Relaxed structures: Pnma NiSi(001) on Cmcm InPO4(011)

3 cells of NiSi(001) on 1 of InPO4(011), with [100] along [100]; the film is strained by +4.6% and +4.3% in the plane and −5.8% along its normal. The learned potential PET-MAD placed the film on the substrate, for up to three pairs of terminations. DFT then relaxed up to 6 Å on each side of the interface, with the rest of the substrate held and the rest of the film rigid, and the same atoms of each slab alone.

The interface (14 In, 30 Ni, 56 O, 14 P and 30 Si atoms), relaxed in r2SCAN+rVV10:
144
Lattice="5.3292 0 0 0 10.4464 0 0 0 44.8" pbc="T T F"
O 5.328 4.18 7.066
O 1.257 1.244 7.226
O 4.07 1.232 7.222
O 0.009 9.505 7.287
P 0.001 0.572 7.773
In 2.669 2.312 8.282
P 0.001 4.443 8.51
In 0.004 7.877 8.45
O 5.325 5.956 8.938
O 1.295 3.84 9.233
O 4.036 3.837 9.235
O 5.327 0.655 9.305
O 1.402 8.657 9.845
O 3.932 8.653 9.846
O 2.662 6.526 9.9
O 2.663 1.143 10.008
P 2.665 7.945 10.426
In 2.667 4.654 10.803
In 0.001 9.955 10.983
P 2.664 1.433 11.483
O 2.662 2.891 11.884
O 2.664 8.177 11.912
O 1.401 0.749 12.104
O 3.929 0.75 12.103
O 1.279 5.571 12.35
O 4.051 5.573 12.348
O 5.327 3.448 12.494
O 0 8.592 12.564
P 0 4.889 12.963
In 0 1.637 13.51
In 2.665 6.86 13.51
P 0 8.831 14.057
O 0 5.129 14.455
O 0 10.268 14.527
O 1.273 8.14 14.647
O 4.056 8.14 14.647
O 1.392 2.559 14.952
O 3.937 2.559 14.952
O 2.665 0.432 15.072
O 2.665 5.571 15.144
P 2.665 1.868 15.542
In 0 3.839 16.089
In 2.665 9.063 16.089
P 2.665 5.811 16.636
O 2.665 2.108 17.034
O 2.665 7.247 17.106
O 1.392 5.119 17.226
O 3.937 5.119 17.226
O 1.273 9.985 17.531
O 4.056 9.985 17.531
O 0 2.55 17.723
O 0 7.858 17.651
P 0 9.294 18.121
In 2.665 0.819 18.668
In 0 6.042 18.668
P 0 2.79 19.215
O 0.011 9.54 19.608
O 5.296 4.224 19.69
O 1.278 2.097 19.805
O 4.076 2.062 19.814
O 2.639 4.751 20.222
O 1.327 6.874 20.231
O 3.871 6.897 20.22
O 2.719 9.937 20.231
P 2.604 6.16 20.8
In 2.729 2.968 21.239
In 5.199 8.299 21.25
P 2.54 10.09 21.726
O 2.612 1.114 22.235
O 1.295 9.426 22.243
O 2.588 6.208 22.316
O 3.773 9.455 22.453
O 1.332 3.616 22.721
O 4.142 3.665 22.84
O 5.168 7.109 22.938
O 5.3 1.444 23.037
P 0.094 2.923 23.295
In 2.786 5.046 24.096
In 3.77 0.448 24.193
P 4.989 7.462 24.372
O 0.22 3.111 24.849
O 0.328 8.843 24.79
O 3.549 7.448 24.853
O 0.483 6.294 25.048
Si 1.24 2.663 26.127
Si 1.101 9.352 26.243
Ni 2.671 0.719 26.49
Si 1.1 6.067 26.598
Ni 2.679 4.386 26.653
Ni 2.861 7.766 26.756
Ni 0.192 0.841 27.213
Ni 0.141 4.205 27.526
Si 3.803 2.512 27.659
Ni 0.138 7.815 27.696
Si 3.892 9.593 27.74
Si 3.914 5.985 27.801
Si 1.951 0.811 28.697
Si 1.96 4.258 28.834
Si 2.031 7.79 28.869
Ni 0.235 2.462 29.321
Ni 0.276 9.639 29.348
Ni 0.286 5.984 29.398
Ni 2.922 2.513 29.935
Ni 2.959 6.009 29.995
Ni 2.946 9.56 29.968
Si 4.614 4.232 30.44
Si 4.632 7.806 30.411
Si 4.595 0.825 30.505
Si 1.188 2.546 31.479
Si 1.188 6.028 31.479
Si 1.188 9.51 31.479
Ni 2.881 0.805 31.939
Ni 2.881 4.287 31.939
Ni 2.881 7.769 31.939
Ni 0.217 0.803 32.643
Ni 0.217 4.285 32.643
Ni 0.217 7.767 32.643
Si 3.853 2.545 33.103
Si 3.853 6.027 33.103
Si 3.853 9.51 33.103
Si 1.979 0.806 34.09
Si 1.979 4.288 34.09
Si 1.979 7.771 34.09
Ni 0.3 2.546 34.557
Ni 0.3 6.028 34.557
Ni 0.3 9.51 34.557
Ni 2.93 2.548 35.272
Ni 2.93 6.03 35.272
Ni 2.93 9.512 35.272
Si 4.554 0.805 35.615
Si 4.554 4.287 35.615
Si 4.554 7.77 35.615
Si 1.159 2.548 36.779
Si 1.159 6.03 36.779
Si 1.159 9.512 36.779
Ni 2.739 0.807 37.122
Ni 2.739 4.289 37.122
Ni 2.739 7.771 37.122
Ni 0.029 0.807 37.753
Si 3.892 2.548 37.811
Ni 0.029 4.29 37.753
Si 3.892 6.031 37.811
Ni 0.029 7.772 37.753
Si 3.892 9.513 37.811

The strained slab of Pnma NiSi(001) alone (30 Ni and 30 Si atoms), relaxed in r2SCAN+rVV10:
60
Lattice="5.3292 0 0 0 10.4464 0 0 0 25.6" pbc="T T F"
Si 1.275 2.545 7.247
Si 1.273 6.027 7.249
Si 1.275 9.509 7.247
Ni 2.736 0.804 7.362
Ni 2.736 4.287 7.363
Ni 2.736 7.767 7.363
Ni 0.142 0.804 7.963
Ni 0.142 4.285 7.964
Ni 0.142 7.769 7.964
Si 3.89 2.545 8.285
Si 3.891 6.027 8.284
Si 3.89 9.509 8.285
Si 1.922 0.803 9.489
Si 1.922 4.285 9.49
Si 1.922 7.768 9.49
Ni 0.316 2.545 9.812
Ni 0.316 6.027 9.812
Ni 0.316 9.509 9.812
Ni 3.019 2.544 10.519
Ni 3.019 6.027 10.519
Ni 3.019 9.509 10.519
Si 4.696 0.804 10.982
Si 4.696 4.286 10.982
Si 4.696 7.768 10.982
Si 1.247 2.544 11.989
Si 1.247 6.027 11.989
Si 1.247 9.509 11.989
Ni 2.939 0.803 12.449
Ni 2.939 4.285 12.449
Ni 2.939 7.768 12.449
Ni 0.275 0.802 13.153
Ni 0.275 4.284 13.153
Ni 0.275 7.766 13.153
Si 3.911 2.544 13.613
Si 3.911 6.026 13.613
Si 3.911 9.508 13.613
Si 2.037 0.805 14.601
Si 2.037 4.287 14.601
Si 2.037 7.77 14.601
Ni 0.358 2.544 15.067
Ni 0.358 6.027 15.067
Ni 0.358 9.509 15.067
Ni 2.989 2.547 15.782
Ni 2.989 6.029 15.782
Ni 2.989 9.511 15.782
Si 4.612 0.804 16.126
Si 4.612 4.286 16.126
Si 4.612 7.768 16.126
Si 1.218 2.547 17.289
Si 1.218 6.029 17.289
Si 1.218 9.511 17.289
Ni 2.797 0.806 17.632
Ni 2.797 4.288 17.632
Ni 2.797 7.77 17.632
Ni 0.087 0.806 18.263
Si 3.95 2.547 18.321
Ni 0.087 4.288 18.263
Si 3.95 6.029 18.321
Ni 0.087 7.771 18.263
Si 3.95 9.511 18.321
